Relaxed surfaces of PaOI3 (C2/m)

Miller indices refer to the conventional cell with roughly a = 15.1 Å, b = 4.2 Å, c = 13.2 Å, beta = 119.9°. A slab's termination, or an adsorbate's site, needn't be the most stable one. Unless it was free, the lattice is the bulk crystal's, which may come from another functional.

A (001) slab (6 I, 2 O and 2 Pa atoms), relaxed in r2SCAN+rVV10:
10
Lattice="4.1489 0 0 -2.0744 7.596 0 0 0 24.8472" pbc="T T F"
I 2.074 6.69 7.738
I 0 3.268 8.986
Pa 0 0.633 10.177
O 2.074 0.596 10.303
I 2.074 5.595 11.859
I 0 2.001 12.989
O 0 7 14.544
Pa 2.074 6.963 14.67
I 2.074 4.328 15.862
I 0 0.906 17.109

A (20-1) slab (12 I, 4 O and 4 Pa atoms), relaxed in r2SCAN+rVV10:
20
Lattice="4.1489 0 0 2.0744 11.6907 0 0 0 28.7881" pbc="T T F"
I 4.149 8.8 7.693
I 2.074 1.21 8.562
I 2.075 5.377 9.172
Pa 4.149 10.239 10.199
O 2.074 10.368 10.226
O 4.149 3.022 10.986
Pa 2.074 3.149 11.003
I 4.149 8.003 12.022
I 2.074 0.494 12.649
I 2.075 4.631 13.49
I 2.074 9.605 15.298
I 4.149 2.05 16.139
I 4.149 6.232 16.766
Pa 2.074 11.086 17.785
O 4.149 11.213 17.802
O 2.074 3.867 18.562
Pa 4.149 3.996 18.589
I 2.074 8.858 19.617
I 4.149 1.334 20.226
I 4.149 5.435 21.095

A (30-2) slab (30 I, 10 O and 10 Pa atoms), relaxed in r2SCAN+rVV10:
50
Lattice="4.1489 0 0 0 36.7048 0 0 0 29.7845" pbc="T T F"
I 0 4.188 7.727
I 0 32.494 8
I 0 36.69 8
O 2.074 2.262 9.995
Pa 0 2.391 9.989
I 2.074 29.428 10.145
Pa 0 34.422 10.154
O 2.074 34.552 10.153
I 2.074 21.017 10.361
I 2.074 25.226 10.377
I 0 0.131 12.149
I 0 4.362 12.108
O 0 27.485 12.398
Pa 2.074 27.611 12.389
I 0 32.596 12.387
Pa 2.074 22.946 12.515
O 0 23.077 12.514
I 0 17.961 12.578
I 0 9.533 12.805
I 0 13.774 12.824
I 2.074 25.34 14.535
I 2.074 29.564 14.527
I 2.074 21.122 14.746
O 2.074 16.04 14.844
Pa 0 16.166 14.84
Pa 0 11.48 14.945
O 2.074 11.607 14.941
I 2.074 6.525 15.039
I 2.074 2.307 15.25
I 2.074 34.787 15.258
I 0 13.872 16.96
I 0 18.114 16.979
I 0 9.685 17.206
O 0 4.569 17.271
Pa 2.074 4.701 17.27
Pa 2.074 0.035 17.396
O 0 0.162 17.387
I 0 31.755 17.397
I 0 27.516 17.635
I 0 23.284 17.676
I 2.074 2.42 19.407
I 2.074 6.629 19.424
O 2.074 29.799 19.632
Pa 0 29.929 19.631
I 2.074 34.923 19.639
Pa 0 25.255 19.796
O 2.074 25.385 19.789
I 0 27.661 21.784
I 0 31.858 21.784
I 0 23.458 22.058

A (20-3) slab (18 I, 6 O and 6 Pa atoms), relaxed in r2SCAN+rVV10:
30
Lattice="4.1489 0 0 -2.0744 20.1775 0 0 0 32.942" pbc="T T F"
I 0 1.892 7.705
I 2.075 18.836 10.419
Pa 0 1.773 10.59
O 2.075 1.676 10.672
I 0 4.615 11.139
I 2.074 8.172 12.124
I 2.075 15.465 12.946
O 0.001 18.41 13.421
Pa 2.075 18.303 13.5
I 0.001 1.254 13.673
I 2.074 4.902 14.851
Pa 2.074 8.029 15.005
O 0 7.927 15.086
I 2.074 10.875 15.537
I 2.075 18.185 16.379
I -0.001 14.414 16.563
I 2.075 1.546 17.405
Pa 2.075 4.392 17.937
O 0 4.495 17.856
I 2.075 7.519 18.091
I -0.001 11.167 19.269
Pa -0.001 14.295 19.442
O 2.074 14.189 19.521
I 0 17.134 19.996
I 2.075 4.249 20.819
I 0 7.806 21.803
O 2.074 10.746 22.27
Pa 0 10.648 22.352
I 0 13.763 22.523
I 0 10.529 25.237

A (10-1) slab (18 I, 6 O and 6 Pa atoms), relaxed in r2SCAN+rVV10:
30
Lattice="4.1489 0 0 0 14.6357 0 0 0 34.6953" pbc="T T F"
I 0 3.136 7.699
I 0 13.89 9.346
Pa 0 2.184 10.427
O 2.074 2.067 10.477
I 0 9.915 10.746
I 0 4.748 11.77
Pa 0 12.457 12.125
O 2.074 12.58 12.082
I 0 0.762 13.209
I 2.074 7.793 13.813
I 0 11.486 14.842
I 2.074 3.87 15.397
Pa 2.074 6.789 16.514
O 0 6.667 16.563
I 2.074 14.535 16.813
I 2.074 9.341 17.882
O 0 2.572 18.132
Pa 2.074 2.45 18.181
I 2.074 5.37 19.298
I 0 12.389 19.853
I 2.074 1.447 20.883
I 0 8.478 21.486
O 2.074 11.296 22.613
Pa 0 11.419 22.57
I 0 4.491 22.925
I 0 13.96 23.949
O 2.074 7.173 24.219
Pa 0 7.056 24.269
I 0 9.985 25.349
I 0 6.104 26.997

A (40-1) slab (18 I, 6 O and 6 Pa atoms), relaxed in r2SCAN+rVV10:
30
Lattice="4.1489 0 0 2.0744 23.7639 0 0 0 30.7667" pbc="T T F"
I 4.149 6.532 7.814
I 4.149 10.241 9.775
Pa 4.149 7.224 10.62
O 2.074 7.338 10.682
I 2.074 17.901 11.46
I 4.149 14.129 11.607
I 4.149 4.557 11.733
O 2.074 11.323 12.6
Pa 4.149 11.44 12.655
I 4.149 8.429 13.502
I 2.074 21.548 13.558
Pa 2.074 18.504 14.287
O 4.149 18.612 14.344
I 2.074 5.265 15.303
I 2.074 15.81 15.334
I 4.149 1.58 15.433
I 4.149 12.125 15.464
O 4.149 22.542 16.423
Pa 2.074 22.65 16.48
I 2.074 19.606 17.209
I 2.075 8.961 17.264
Pa 2.074 5.95 18.111
O 4.149 6.067 18.167
I 2.074 12.833 19.034
I 2.074 3.261 19.159
I 2.075 23.253 19.307
O 4.149 10.052 20.084
Pa 2.074 10.166 20.147
I 2.074 7.149 20.992
I 2.074 10.858 22.953

A (100) slab (12 I, 4 O and 4 Pa atoms), relaxed in r2SCAN+rVV10:
20
Lattice="4.1489 0 0 0 13.2113 0 0 0 31.2024" pbc="T T F"
I 0 4.314 7.734
Pa 0 4.171 10.62
O 2.074 4.261 10.714
I 0 7.304 10.676
I 0 1.296 10.923
I 0 10.508 13.518
I 0 4.498 13.729
O 2.074 7.536 13.696
Pa 0 7.629 13.778
I 2.074 0.872 14.538
I 0 7.466 16.665
Pa 2.074 0.709 17.425
O 0 0.803 17.506
I 2.074 3.84 17.474
I 2.074 11.041 17.685
I 2.074 7.042 20.28
I 2.074 1.035 20.526
O 0 4.077 20.488
Pa 2.074 4.167 20.582
I 2.074 4.024 23.468

A (201) slab (18 I, 6 O and 6 Pa atoms), relaxed in r2SCAN+rVV10:
30
Lattice="4.1489 0 0 2.0744 18.1054 0 0 0 34.7097" pbc="T T F"
I 4.149 0.991 7.695
I 2.075 15.069 9.424
Pa 2.074 17.823 10.286
O 4.149 17.872 10.412
I 4.149 2.567 11.581
I 4.149 13.187 12.634
I 2.074 16.869 13.269
O 2.074 1.562 14.437
I 4.149 9.171 14.372
Pa 4.149 1.617 14.547
Pa 4.149 11.928 15.237
I 4.149 4.379 15.391
O 2.075 11.981 15.357
I 4.149 14.799 16.485
I 4.149 0.333 17.142
I 2.074 7.375 17.568
I 4.149 11.014 18.224
I 2.074 3.329 19.319
O 2.074 13.833 19.353
Pa 4.149 13.885 19.472
Pa 2.074 6.091 20.163
O 4.149 6.146 20.273
I 4.149 16.642 20.338
I 2.074 8.945 21.441
I 4.149 12.626 22.076
I 2.074 5.141 23.129
O 4.149 7.941 24.298
Pa 2.074 7.99 24.424
I 2.074 10.744 25.286
I 2.074 6.717 27.015
